Relaxed surfaces of Bi12SnO20 (I23)

Miller indices refer to the conventional cell with roughly a = 10.2 Å. A slab's termination, or an adsorbate's site, needn't be the most stable one. Unless it was free, the lattice is the bulk crystal's, which may come from another functional.

A (301) slab with CO added as an adsorbate (36 Bi, 1 C, 61 O and 3 Sn atoms), relaxed in r2SCAN with the first 63 atoms held:
101
Lattice="10.2597 0 0 5.1299 16.2221 0 0 0 24.0972" pbc="T T F"
Bi 12.898 8.572 6.02
Bi 6.258 8.993 6.087
O 5.769 10.999 6.071
O 3.876 2.262 6.241
O 2.782 6.352 6.487
Bi 3.065 0.293 6.684
O 10.899 7.926 6.689
Bi 10.857 5.868 6.769
Bi 11.869 16.186 6.844
O 1.195 0.993 6.886
O 8.549 0.845 7.134
O 5.662 5.056 7.127
O 4.547 8.382 7.126
O 12.713 14.262 7.225
Bi 5.568 12.681 7.275
O 7.435 14.047 7.287
Sn 5.039 3.24 7.434
O 12.54 10.065 7.435
O 7.484 8.899 7.735
Bi 10.463 10.363 8.067
O 10.202 12.458 8.08
Bi 15.186 15.903 8.079
O 6.15 1.799 8.217
O 9.132 5.721 8.301
Bi 3.705 6.126 8.414
O 6.983 11.822 8.589
O 10.568 15.267 8.648
O 11.813 5.536 8.652
Bi 7.159 6.263 8.715
O 3.212 0.731 8.802
O 3.995 3.962 8.989
Bi 8.411 13.402 9.029
Bi 12.108 13.7 9.128
Bi 1.849 2.522 9.224
Bi 8.411 2.82 9.324
O 3.995 12.26 9.363
O 10.382 1.145 9.51
Bi 6.943 9.914 9.612
O 13.452 15.428 9.573
Bi 3.317 9.815 9.91
O 11.633 10.54 9.857
O 7.067 4.47 10.005
Bi 4.973 0.487 10.094
O 8.886 10.462 10.089
O 6.265 14.413 10.081
O 10.137 3.751 10.378
Bi 10.417 5.807 10.357
O 7.649 7.56 10.441
O 2.611 7.793 10.518
Sn 5.13 12.978 10.799
O 7.741 1.94 11.079
O 2.519 2.173 11.156
Bi 5.287 3.927 11.24
O 5.007 5.982 11.219
Bi 10.103 9.246 11.503
O 6.265 11.542 11.516
O 8.886 15.493 11.508
O 1.937 5.263 11.592
O 11.633 15.416 11.74
Bi 13.577 16.14 11.687
O 13.452 10.527 12.024
Bi 6.943 16.041 11.985
O 5.252 8.589 12.088
O 14.204 13.676 12.222
Bi 3.293 6.978 12.308
Bi 6.89 7.231 12.414
Bi 12.299 12.321 12.531
O 9.257 5.501 12.699
Bi 8.504 12.684 12.712
O 6.706 4.102 12.914
O 8.375 8.923 12.852
Bi 8.725 3.412 12.96
Bi 2.045 3.569 12.958
O 10.622 10.696 12.958
O 6.961 14.13 13.192
O 4.072 3.964 13.31
O 11.227 7.941 13.355
Bi 4.948 10.089 13.523
Bi 10.464 15.745 13.53
O 10.159 13.648 13.649
O 2.475 0.821 13.821
O 12.581 16.032 14.093
Sn 10.335 6.356 14.161
O 3.4 8.899 14.341
O 12.827 11.692 14.426
O 9.841 1.182 14.595
O 11.622 5.004 14.613
O 6.316 8.559 14.6
O 7.903 11.744 14.572
Bi 11.85 9.792 14.701
Bi 5.453 13.813 14.702
Bi 5.759 3.826 14.852
O 7.995 3.253 15.003
Bi 8.225 9.068 15.023
O 5.757 1.797 15.082
O 8.932 7.07 15.298
C 6.887 12.053 15.377
Bi 1.409 0.971 15.579
Bi 7.88 1.16 15.625
O 6.345 15.182 15.985
O 6.672 11.389 16.37

A (301) slab with CO added as an adsorbate (36 Bi, 1 C, 61 O and 3 Sn atoms), relaxed in r2SCAN with the first 63 atoms held:
101
Lattice="10.2597 0 0 5.1299 16.2221 0 0 0 24.0972" pbc="T T F"
Bi 12.898 8.572 6.02
Bi 6.258 8.993 6.087
O 5.769 10.999 6.071
O 3.876 2.262 6.241
O 2.782 6.352 6.487
Bi 3.065 0.293 6.684
O 10.899 7.926 6.689
Bi 10.857 5.868 6.769
Bi 11.869 16.186 6.844
O 1.195 0.993 6.886
O 8.549 0.845 7.134
O 5.662 5.056 7.127
O 4.547 8.382 7.126
O 12.713 14.262 7.225
Bi 5.568 12.681 7.275
O 7.435 14.047 7.287
Sn 5.039 3.24 7.434
O 12.54 10.065 7.435
O 7.484 8.899 7.735
Bi 10.463 10.363 8.067
O 10.202 12.458 8.08
Bi 15.186 15.903 8.079
O 6.15 1.799 8.217
O 9.132 5.721 8.301
Bi 3.705 6.126 8.414
O 6.983 11.822 8.589
O 10.568 15.267 8.648
O 11.813 5.536 8.652
Bi 7.159 6.263 8.715
O 3.212 0.731 8.802
O 3.995 3.962 8.989
Bi 8.411 13.402 9.029
Bi 12.108 13.7 9.128
Bi 1.849 2.522 9.224
Bi 8.411 2.82 9.324
O 3.995 12.26 9.363
O 10.382 1.145 9.51
Bi 6.943 9.914 9.612
O 13.452 15.428 9.573
Bi 3.317 9.815 9.91
O 11.633 10.54 9.857
O 7.067 4.47 10.005
Bi 4.973 0.487 10.094
O 8.886 10.462 10.089
O 6.265 14.413 10.081
O 10.137 3.751 10.378
Bi 10.417 5.807 10.357
O 7.649 7.56 10.441
O 2.611 7.793 10.518
Sn 5.13 12.978 10.799
O 7.741 1.94 11.079
O 2.519 2.173 11.156
Bi 5.287 3.927 11.24
O 5.007 5.982 11.219
Bi 10.103 9.246 11.503
O 6.265 11.542 11.516
O 8.886 15.493 11.508
O 1.937 5.263 11.592
O 11.633 15.416 11.74
Bi 13.577 16.14 11.687
O 13.452 10.527 12.024
Bi 6.943 16.041 11.985
O 5.252 8.589 12.088
Bi 3.288 6.96 12.302
Bi 6.899 7.25 12.416
O 14.462 13.656 12.449
Bi 12.206 12.283 12.622
Bi 8.421 12.443 12.713
O 9.208 5.6 12.757
O 8.342 9.027 12.807
O 6.656 4.171 12.927
Bi 8.688 3.485 13.021
Bi 2.006 3.57 12.955
O 10.642 10.694 12.963
O 7.073 14.113 13.109
O 4.027 3.973 13.292
O 11.268 7.97 13.306
Bi 4.92 10.062 13.532
Bi 10.434 15.593 13.516
O 10.248 13.493 13.577
O 2.384 0.805 13.852
O 12.548 16.017 14.071
Sn 10.312 6.449 14.194
O 9.715 1.422 14.446
O 3.427 8.836 14.417
O 7.455 11.768 14.404
Bi 5.558 13.309 14.355
O 12.79 11.62 14.481
O 11.587 5.064 14.599
O 6.331 8.643 14.64
Bi 11.862 9.693 14.748
Bi 5.685 3.862 14.854
Bi 8.192 9.369 14.94
O 5.73 1.818 15.023
O 7.913 3.353 15.034
O 9.086 7.41 15.339
Bi 1.145 0.779 15.488
O 5.636 15.042 15.495
Bi 7.796 1.194 15.568
C 3.155 6.088 16.605
O 2.47 6.917 16.947

A (301) slab with CO added as an adsorbate (36 Bi, 1 C, 61 O and 3 Sn atoms), relaxed in r2SCAN with the first 63 atoms held:
101
Lattice="10.2597 0 0 5.1299 16.2221 0 0 0 24.0972" pbc="T T F"
Bi 12.898 8.572 6.02
Bi 6.258 8.993 6.087
O 5.769 10.999 6.071
O 3.876 2.262 6.241
O 2.782 6.352 6.487
Bi 3.065 0.293 6.684
O 10.899 7.926 6.689
Bi 10.857 5.868 6.769
Bi 11.869 16.186 6.844
O 1.195 0.993 6.886
O 8.549 0.845 7.134
O 5.662 5.056 7.127
O 4.547 8.382 7.126
O 12.713 14.262 7.225
Bi 5.568 12.681 7.275
O 7.435 14.047 7.287
Sn 5.039 3.24 7.434
O 12.54 10.065 7.435
O 7.484 8.899 7.735
Bi 10.463 10.363 8.067
O 10.202 12.458 8.08
Bi 15.186 15.903 8.079
O 6.15 1.799 8.217
O 9.132 5.721 8.301
Bi 3.705 6.126 8.414
O 6.983 11.822 8.589
O 10.568 15.267 8.648
O 11.813 5.536 8.652
Bi 7.159 6.263 8.715
O 3.212 0.731 8.802
O 3.995 3.962 8.989
Bi 8.411 13.402 9.029
Bi 12.108 13.7 9.128
Bi 1.849 2.522 9.224
Bi 8.411 2.82 9.324
O 3.995 12.26 9.363
O 10.382 1.145 9.51
Bi 6.943 9.914 9.612
O 13.452 15.428 9.573
Bi 3.317 9.815 9.91
O 11.633 10.54 9.857
O 7.067 4.47 10.005
Bi 4.973 0.487 10.094
O 8.886 10.462 10.089
O 6.265 14.413 10.081
O 10.137 3.751 10.378
Bi 10.417 5.807 10.357
O 7.649 7.56 10.441
O 2.611 7.793 10.518
Sn 5.13 12.978 10.799
O 7.741 1.94 11.079
O 2.519 2.173 11.156
Bi 5.287 3.927 11.24
O 5.007 5.982 11.219
Bi 10.103 9.246 11.503
O 6.265 11.542 11.516
O 8.886 15.493 11.508
O 1.937 5.263 11.592
O 11.633 15.416 11.74
Bi 13.577 16.14 11.687
O 13.452 10.527 12.024
Bi 6.943 16.041 11.985
O 5.252 8.589 12.088
Bi 3.323 6.954 12.294
Bi 6.966 7.191 12.384
O 14.583 13.697 12.486
O 9.013 5.861 12.591
Bi 8.468 12.509 12.603
O 10.381 10.922 12.672
Bi 1.991 3.461 12.837
O 8.334 8.965 12.821
Bi 12.053 12.251 12.828
O 6.617 4.243 12.988
O 7.147 14.237 13.199
Bi 8.809 3.631 13.258
O 3.96 3.971 13.268
Bi 4.781 10.128 13.402
O 11.275 7.924 13.53
Bi 10.461 15.586 13.543
O 10.263 13.466 13.629
O 2.291 0.963 13.825
Sn 10.031 6.511 14.199
O 12.528 15.775 14.188
O 7.531 11.815 14.288
Bi 5.63 13.368 14.349
O 9.577 1.425 14.366
O 3.498 8.76 14.402
O 10.576 4.653 14.468
O 12.568 11.336 14.612
O 5.782 1.701 14.79
Bi 5.65 3.778 14.827
Bi 8.35 9.563 14.939
Bi 11.872 9.405 15.145
O 7.828 3.367 15.152
O 8.843 7.411 15.411
Bi 1.038 0.878 15.455
O 5.6 15.135 15.486
Bi 7.74 1.111 15.55
O 5.475 6.867 15.6
C 5.24 7.737 16.336
O 5.018 8.56 17.122

A (301) slab (36 Bi, 60 O and 3 Sn atoms), relaxed in r2SCAN with the first 63 atoms held:
99
Lattice="10.2597 0 0 5.1299 16.2221 0 0 0 24.0972" pbc="T T F"
Bi 12.898 8.572 6.02
Bi 6.258 8.993 6.087
O 5.769 10.999 6.071
O 3.876 2.262 6.241
O 2.782 6.352 6.487
Bi 3.065 0.293 6.684
O 10.899 7.926 6.689
Bi 10.857 5.868 6.769
Bi 11.869 16.186 6.844
O 1.195 0.993 6.886
O 8.549 0.845 7.134
O 5.662 5.056 7.127
O 4.547 8.382 7.126
O 12.713 14.262 7.225
Bi 5.568 12.681 7.275
O 7.435 14.047 7.287
Sn 5.039 3.24 7.434
O 12.54 10.065 7.435
O 7.484 8.899 7.735
Bi 10.463 10.363 8.067
O 10.202 12.458 8.08
Bi 15.186 15.903 8.079
O 6.15 1.799 8.217
O 9.132 5.721 8.301
Bi 3.705 6.126 8.414
O 6.983 11.822 8.589
O 10.568 15.267 8.648
O 11.813 5.536 8.652
Bi 7.159 6.263 8.715
O 3.212 0.731 8.802
O 3.995 3.962 8.989
Bi 8.411 13.402 9.029
Bi 12.108 13.7 9.128
Bi 1.849 2.522 9.224
Bi 8.411 2.82 9.324
O 3.995 12.26 9.363
O 10.382 1.145 9.51
Bi 6.943 9.914 9.612
O 13.452 15.428 9.573
Bi 3.317 9.815 9.91
O 11.633 10.54 9.857
O 7.067 4.47 10.005
Bi 4.973 0.487 10.094
O 8.886 10.462 10.089
O 6.265 14.413 10.081
O 10.137 3.751 10.378
Bi 10.417 5.807 10.357
O 7.649 7.56 10.441
O 2.611 7.793 10.518
Sn 5.13 12.978 10.799
O 7.741 1.94 11.079
O 2.519 2.173 11.156
Bi 5.287 3.927 11.24
O 5.007 5.982 11.219
Bi 10.103 9.246 11.503
O 6.265 11.542 11.516
O 8.886 15.493 11.508
O 1.937 5.263 11.592
O 11.633 15.416 11.74
Bi 13.577 16.14 11.687
O 13.452 10.527 12.024
Bi 6.943 16.041 11.985
O 5.252 8.589 12.088
Bi 3.287 6.962 12.304
Bi 6.899 7.248 12.416
O 14.461 13.659 12.448
Bi 12.205 12.285 12.62
Bi 8.416 12.442 12.709
O 9.197 5.61 12.76
O 8.344 9.028 12.806
O 6.654 4.172 12.931
Bi 8.692 3.492 13.027
Bi 2.005 3.57 12.957
O 10.645 10.692 12.963
O 7.069 14.11 13.106
O 4.027 3.978 13.292
O 11.274 7.965 13.303
Bi 4.922 10.061 13.532
Bi 10.433 15.588 13.516
O 10.249 13.489 13.571
O 2.38 0.803 13.854
O 12.544 16 14.08
Sn 10.316 6.449 14.196
O 9.705 1.417 14.443
O 3.427 8.837 14.415
O 7.453 11.769 14.403
Bi 5.553 13.307 14.353
O 12.787 11.623 14.48
O 11.555 5.034 14.596
O 6.335 8.643 14.637
Bi 11.863 9.693 14.744
Bi 5.686 3.854 14.85
Bi 8.194 9.375 14.939
O 5.73 1.813 15.009
O 7.907 3.353 15.037
O 9.106 7.425 15.346
Bi 1.138 0.78 15.488
O 5.636 15.041 15.492
Bi 7.794 1.186 15.567

A (301) slab with CO added as an adsorbate (36 Bi, 1 C, 61 O and 3 Sn atoms), relaxed in HSE06+D4 with the first 63 atoms held:
101
Lattice="10.2597 0 0 5.1299 16.2221 0 0 0 24.0972" pbc="T T F"
Bi 12.898 8.572 6.02
Bi 6.258 8.993 6.087
O 5.769 10.999 6.071
O 3.876 2.262 6.241
O 2.782 6.352 6.487
Bi 3.065 0.293 6.684
O 10.899 7.926 6.689
Bi 10.857 5.868 6.769
Bi 11.869 16.186 6.844
O 1.195 0.993 6.886
O 8.549 0.845 7.134
O 5.662 5.056 7.127
O 4.547 8.382 7.126
O 12.713 14.262 7.225
Bi 5.568 12.681 7.275
O 7.435 14.047 7.287
Sn 5.039 3.24 7.434
O 12.54 10.065 7.435
O 7.484 8.899 7.735
Bi 10.463 10.363 8.067
O 10.202 12.458 8.08
Bi 15.186 15.903 8.079
O 6.15 1.799 8.217
O 9.132 5.721 8.301
Bi 3.705 6.126 8.414
O 6.983 11.822 8.589
O 10.568 15.267 8.648
O 11.813 5.536 8.652
Bi 7.159 6.263 8.715
O 3.212 0.731 8.802
O 3.995 3.962 8.989
Bi 8.411 13.402 9.029
Bi 12.108 13.7 9.128
Bi 1.849 2.522 9.224
Bi 8.411 2.82 9.324
O 3.995 12.26 9.363
O 10.382 1.145 9.51
Bi 6.943 9.914 9.612
O 13.452 15.428 9.573
Bi 3.317 9.815 9.91
O 11.633 10.54 9.857
O 7.067 4.47 10.005
Bi 4.973 0.487 10.094
O 8.886 10.462 10.089
O 6.265 14.413 10.081
O 10.137 3.751 10.378
Bi 10.417 5.807 10.357
O 7.649 7.56 10.441
O 2.611 7.793 10.518
Sn 5.13 12.978 10.799
O 7.741 1.94 11.079
O 2.519 2.173 11.156
Bi 5.287 3.927 11.24
O 5.007 5.982 11.219
Bi 10.103 9.246 11.503
O 6.265 11.542 11.516
O 8.886 15.493 11.508
O 1.937 5.263 11.592
O 11.633 15.416 11.74
Bi 13.577 16.14 11.687
O 13.452 10.527 12.024
Bi 6.943 16.041 11.985
O 5.252 8.589 12.088
O 14.187 13.663 12.196
Bi 3.297 6.971 12.28
Bi 6.888 7.244 12.392
Bi 12.305 12.302 12.494
O 9.253 5.522 12.66
Bi 8.491 12.712 12.662
O 8.385 8.91 12.825
Bi 8.729 3.44 12.908
Bi 2.056 3.58 12.93
O 6.712 4.113 12.874
O 10.64 10.682 12.927
O 6.935 14.121 13.145
O 4.077 3.966 13.28
O 11.232 7.942 13.316
Bi 4.948 10.076 13.507
Bi 10.469 15.73 13.502
O 10.128 13.656 13.607
O 2.474 0.782 13.804
Sn 10.336 6.369 14.11
O 12.582 16.035 14.058
O 3.4 8.912 14.318
O 12.802 11.696 14.39
O 9.83 1.219 14.496
O 7.901 11.754 14.497
O 11.598 5.006 14.557
O 6.336 8.58 14.563
Bi 5.435 13.772 14.642
Bi 11.855 9.799 14.655
Bi 5.779 3.838 14.797
O 8.003 3.273 14.934
O 5.788 1.823 15.012
Bi 8.238 9.08 14.972
O 8.955 7.1 15.248
C 6.906 12.068 15.309
Bi 1.362 0.965 15.509
Bi 7.889 1.186 15.544
O 6.238 15.194 15.904
O 6.702 11.418 16.309

A (100) slab with Bi12O18 beyond the crystal's formula (36 Bi, 58 O and 2 Sn atoms), relaxed in r2SCAN:
96
Lattice="10.2597 0 0 0 10.2597 0 0 0 30.0947" pbc="T T F"
O 3.897 2.571 7.581
Bi 1.996 3.246 7.696
Bi 8.404 7.173 7.706
O 6.463 7.828 7.652
O 2.616 4.926 8.73
O 7.783 5.428 8.663
O 1.013 9.348 8.805
Bi 2.876 10.252 9.103
Bi 5.235 3.264 9.237
Bi 5.132 6.885 9.209
Bi 6.758 10.086 9.233
O 1.874 1.92 9.353
O 8.428 8.379 9.415
O 5.191 1.328 9.928
O 0.188 6.563 9.872
O 10.212 3.811 9.976
O 5.283 8.814 10
O 7.288 3.158 10.495
O 3.198 7.135 10.52
Bi 0.009 8.564 10.527
Bi 8.472 5.003 10.576
Bi 1.832 5.407 10.598
Bi 0.096 1.889 10.761
O 6.173 6.205 11.026
O 7.645 0.092 11.13
O 4.169 3.869 11.095
O 2.566 10.119 11.173
Bi 6.98 1.917 12.272
O 1.392 2.456 12.323
Sn 5.162 5.075 12.319
Bi 3.398 8.35 12.32
Bi 3.323 1.691 12.65
O 8.98 2.457 12.632
O 8.948 7.67 12.588
O 1.486 7.641 12.733
Bi 7.069 8.506 12.679
O 6.414 4.076 13.415
O 4.025 6.199 13.426
O 2.56 0.122 13.93
O 7.689 10.147 13.906
Bi 1.841 4.908 14.241
O 3.2 3.2 14.294
Bi 8.45 5.375 14.264
Bi 0.202 8.408 14.279
Bi 10.115 1.757 14.411
O 7.044 7.054 14.448
O 5.235 1.389 14.991
O 0.183 3.706 15.046
O 4.947 8.836 15.049
O 10.155 6.519 15.104
O 8.346 1.925 15.646
Bi 5.274 6.887 15.684
Bi 6.94 0.245 15.831
Bi 4.928 3.279 15.816
O 1.93 8.329 15.801
Bi 3.289 10.038 15.854
O 7.701 5.017 16.189
O 2.57 5.252 16.164
O 1.105 1.069 16.668
O 8.976 9.206 16.68
O 3.644 2.511 17.362
Bi 8.321 3.376 17.416
Bi 1.807 6.821 17.445
O 6.442 2.54 17.507
O 6.409 7.587 17.463
Bi 1.732 3.22 17.774
Bi 8.41 7.047 17.823
O 3.738 7.585 17.772
Sn 10.227 10.205 17.776
O 2.564 4.989 18.922
O 7.745 5.222 18.965
O 0.96 8.999 19
O 9.216 1.075 19.069
Bi 5.034 7.019 19.333
Bi 3.298 0.277 19.497
Bi 6.918 10.133 19.519
O 1.932 2.006 19.575
Bi 5.121 3.434 19.568
O 8.102 8.288 19.599
O 10.107 3.685 20.095
O 5.178 8.941 20.119
O 4.942 1.434 20.222
O 10.198 6.457 20.167
O 6.961 3.249 20.68
O 3.256 7.05 20.742
Bi 10.257 1.755 20.886
Bi 8.632 4.956 20.862
Bi 10.155 8.394 20.857
Bi 2.254 5.122 20.991
O 4.117 4.218 21.289
O 7.606 0.298 21.432
O 2.514 10.056 21.365
Bi 6.986 2.043 22.389
O 8.927 2.698 22.442
Bi 3.134 8.375 22.399
O 1.232 7.701 22.514

A (100) slab (48 Bi, 80 O and 4 Sn atoms), relaxed in r2SCAN:
132
Lattice="10.2597 0 0 0 20.5195 0 0 0 26.9891" pbc="T T F"
O 6.265 14.106 7.354
O 3.995 16.673 7.354
Sn 5.13 15.39 8.247
Bi 8.112 13.508 8.327
Bi 2.147 17.271 8.327
O 7.441 11.564 8.502
O 2.818 19.215 8.502
O 7.424 1.399 8.829
Bi 8.255 3.291 8.827
Bi 2.005 6.969 8.827
O 2.836 8.861 8.829
O 4.041 14.294 9.5
O 6.218 16.486 9.5
O 9.866 2.529 9.875
O 0.394 7.731 9.875
O 9.663 12.552 9.886
O 0.597 18.227 9.886
Bi 5.299 12.224 10.003
Bi 4.961 18.556 10.003
O 6.947 13.657 10.147
O 3.313 17.122 10.147
Bi 5.449 1.712 10.204
Bi 4.811 8.548 10.204
Bi 8.47 10.581 10.194
Bi 1.79 20.198 10.194
O 6.773 3.478 10.299
O 3.487 6.781 10.299
Bi 1.711 10.283 10.38
Bi 8.549 20.496 10.38
O 1.35 15.172 10.729
O 8.91 15.607 10.729
O 1.497 4.921 10.937
O 8.763 5.338 10.937
O 6.566 10.71 11.023
O 3.694 20.07 11.023
O 6.57 0.134 11.079
O 3.69 10.125 11.079
Bi 3.328 15.299 11.349
Bi 6.932 15.481 11.349
O 1.915 1.86 11.64
O 8.344 8.399 11.64
O 1.846 12.191 11.578
Bi 0.092 13.573 11.56
Bi 10.168 17.206 11.56
O 8.413 18.588 11.578
Bi 0.31 3.267 11.712
Bi 9.95 6.993 11.712
Bi 6.944 5.08 11.953
Bi 3.316 5.18 11.953
O 4.887 12.935 11.971
O 5.372 17.844 11.971
O 9.139 0.983 12.236
O 5.066 2.452 12.163
O 5.193 7.808 12.163
O 1.121 9.277 12.236
O 9.119 11.404 12.357
O 1.141 19.375 12.357
Bi 3.389 12.072 13.222
Bi 6.87 18.707 13.222
Bi 3.266 1.829 13.349
O 7.707 3.691 13.324
O 2.553 6.568 13.324
Bi 6.994 8.431 13.349
O 7.666 14.042 13.357
O 2.594 16.737 13.357
Sn 0.041 0 13.495
Sn 10.219 10.26 13.495
O 2.594 3.783 13.632
O 7.666 6.477 13.632
Bi 6.994 12.088 13.64
Bi 3.266 18.691 13.64
O 2.553 13.951 13.665
O 7.707 16.828 13.665
Bi 6.87 1.812 13.767
Bi 3.389 8.447 13.767
O 1.141 1.145 14.632
O 9.119 9.115 14.632
O 1.121 11.243 14.753
O 5.193 12.711 14.826
O 5.066 18.068 14.826
O 9.139 19.537 14.753
O 5.372 2.675 15.018
O 4.887 7.585 15.018
Bi 3.316 15.34 15.036
Bi 6.944 15.439 15.036
O 8.344 12.12 15.349
Bi 9.95 13.527 15.277
Bi 0.31 17.253 15.277
O 1.915 18.659 15.349
O 8.413 1.931 15.411
Bi 10.168 3.313 15.429
Bi 0.092 6.946 15.429
O 1.846 8.328 15.411
Bi 6.932 5.039 15.64
Bi 3.328 5.221 15.64
O 3.69 10.394 15.91
O 6.57 20.385 15.91
O 3.694 0.45 15.966
O 6.566 9.81 15.966
O 8.763 15.181 16.052
O 1.497 15.598 16.052
O 8.91 4.913 16.26
O 1.35 5.347 16.26
Bi 8.549 0.023 16.609
Bi 1.711 10.237 16.609
O 3.487 13.738 16.69
O 6.773 17.041 16.69
Bi 1.79 0.322 16.795
O 3.313 3.397 16.842
O 6.947 6.862 16.842
Bi 8.47 9.938 16.795
Bi 4.811 11.972 16.785
Bi 5.449 18.808 16.785
Bi 4.961 1.964 16.986
Bi 5.299 8.296 16.986
O 0.597 2.293 17.103
O 9.663 7.967 17.103
O 0.394 12.789 17.114
O 9.866 17.99 17.114
O 6.218 4.034 17.489
O 4.041 6.226 17.489
O 2.836 11.659 18.16
Bi 2.005 13.55 18.162
Bi 8.255 17.229 18.162
O 7.424 19.12 18.16
O 2.818 1.304 18.487
O 7.441 8.956 18.487
Bi 2.147 3.248 18.662
Sn 5.13 5.13 18.742
Bi 8.112 7.011 18.662
O 3.995 3.846 19.635
O 6.265 6.413 19.635

A (100) slab with Bi30O44 beyond the crystal's formula (54 Bi, 84 O and 2 Sn atoms), relaxed in r2SCAN:
140
Lattice="10.2597 0 0 0 20.5195 0 0 0 25.0333" pbc="T T F"
O 7.819 14.168 7.507
O 2.643 16.867 7.518
O 7.822 3.888 7.583
Bi 3.18 8.121 7.616
Bi 7.101 2.001 7.727
O 2.579 6.216 7.657
Bi 3.108 11.893 7.666
Bi 7.151 12.287 7.677
Bi 7.277 8.712 7.831
O 2.501 13.845 7.756
Bi 3.215 18.777 7.94
Bi 7.236 19.018 7.905
O 7.883 17.09 7.976
O 7.873 6.759 8.05
O 1.247 11.475 8.502
O 9.175 9.065 8.641
O 5.273 12.762 8.608
O 5.355 2.507 8.728
O 4.989 7.765 8.691
O 9.114 19.474 8.739
O 5.058 18.114 8.812
Bi 3.29 15.377 8.983
Bi 6.887 5.208 9.116
Bi 10.208 7.141 9.088
Bi 0.006 13.698 9.109
Bi 7.029 15.528 9.121
Bi 0.047 17.291 9.207
Bi 10.051 3.489 9.283
O 1.887 8.418 9.261
Bi 3.288 4.936 9.431
O 8.283 1.898 9.468
O 8.186 12.175 9.478
O 3.617 10.758 9.58
O 1.97 18.559 9.606
O 6.695 9.678 9.735
O 1.356 15.436 9.842
O 6.699 20.059 9.82
O 3.695 0.105 10.001
O 1.31 5.03 10.037
O 8.946 15.337 9.965
O 8.77 4.948 10.077
Bi 1.655 10.338 10.354
Bi 8.602 0.067 10.67
Bi 4.949 1.8 10.67
O 3.215 3.068 10.738
Bi 5.241 8.334 10.748
Bi 5.004 12.278 10.689
O 3.34 13.559 10.702
O 6.769 6.873 10.809
Bi 8.516 10.376 10.755
O 6.95 17.182 10.824
Bi 5.303 18.552 10.903
O 0.273 12.848 11.018
Bi 1.855 20.387 10.963
O 0.099 2.513 11.124
O 9.983 7.669 11.096
O 3.932 6.138 11.214
O 10.04 17.941 11.185
O 6.105 3.88 11.401
O 6.177 14.178 11.352
O 4.051 16.625 11.411
O 2.441 8.979 12.293
Bi 1.871 13.617 12.316
Bi 1.693 3.197 12.438
Bi 8.273 6.981 12.414
O 7.687 11.634 12.371
O 7.612 1.306 12.496
Sn 5.105 5.13 12.517
O 7.612 8.954 12.538
O 2.552 11.643 12.523
Sn 5.127 15.39 12.517
Bi 8.408 17.187 12.457
O 2.552 19.136 12.51
Bi 8.273 3.279 12.619
Bi 1.693 7.063 12.595
Bi 8.408 13.593 12.576
O 2.441 1.28 12.74
Bi 1.871 17.162 12.718
O 7.687 19.145 12.662
O 6.105 6.379 13.633
O 4.051 14.154 13.622
O 6.177 16.601 13.681
O 3.932 4.121 13.82
O 10.04 12.838 13.848
O 9.983 2.591 13.937
O 0.099 7.747 13.91
O 0.273 17.931 14.015
Bi 1.855 10.392 14.071
Bi 5.303 12.228 14.131
O 6.769 3.387 14.224
O 6.95 13.597 14.209
Bi 5.241 1.925 14.286
O 3.215 7.192 14.295
O 3.34 17.22 14.332
Bi 5.004 18.501 14.344
Bi 8.516 20.403 14.278
Bi 4.949 8.46 14.363
Bi 8.602 10.193 14.364
Bi 1.655 20.441 14.679
O 1.31 5.229 14.997
O 8.77 5.311 14.957
O 3.695 10.155 15.032
O 8.946 15.442 15.068
O 6.699 10.72 15.214
O 1.356 15.343 15.191
O 6.695 0.582 15.298
O 1.97 12.22 15.427
O 3.617 20.022 15.453
Bi 3.288 5.324 15.602
O 8.283 8.362 15.566
O 8.186 18.605 15.556
O 1.887 1.842 15.773
Bi 10.051 6.771 15.751
Bi 0.047 13.488 15.827
Bi 10.208 3.119 15.945
Bi 6.887 5.052 15.918
Bi 7.029 15.251 15.912
Bi 0.006 17.081 15.925
Bi 3.29 15.402 16.051
O 5.058 12.665 16.221
O 4.989 2.495 16.342
O 5.355 7.752 16.306
O 9.114 11.305 16.294
O 9.175 1.195 16.393
O 5.273 18.018 16.426
O 1.247 19.304 16.531
O 7.873 3.5 16.983
Bi 7.236 11.761 17.128
Bi 3.215 12.002 17.093
O 7.883 13.69 17.057
Bi 7.277 1.547 17.202
Bi 7.101 8.259 17.306
O 2.501 16.934 17.277
Bi 3.18 2.139 17.417
O 2.579 4.043 17.376
Bi 7.151 18.492 17.357
Bi 3.108 18.887 17.367
O 7.822 6.372 17.45
O 2.643 13.912 17.515
O 7.819 16.611 17.526
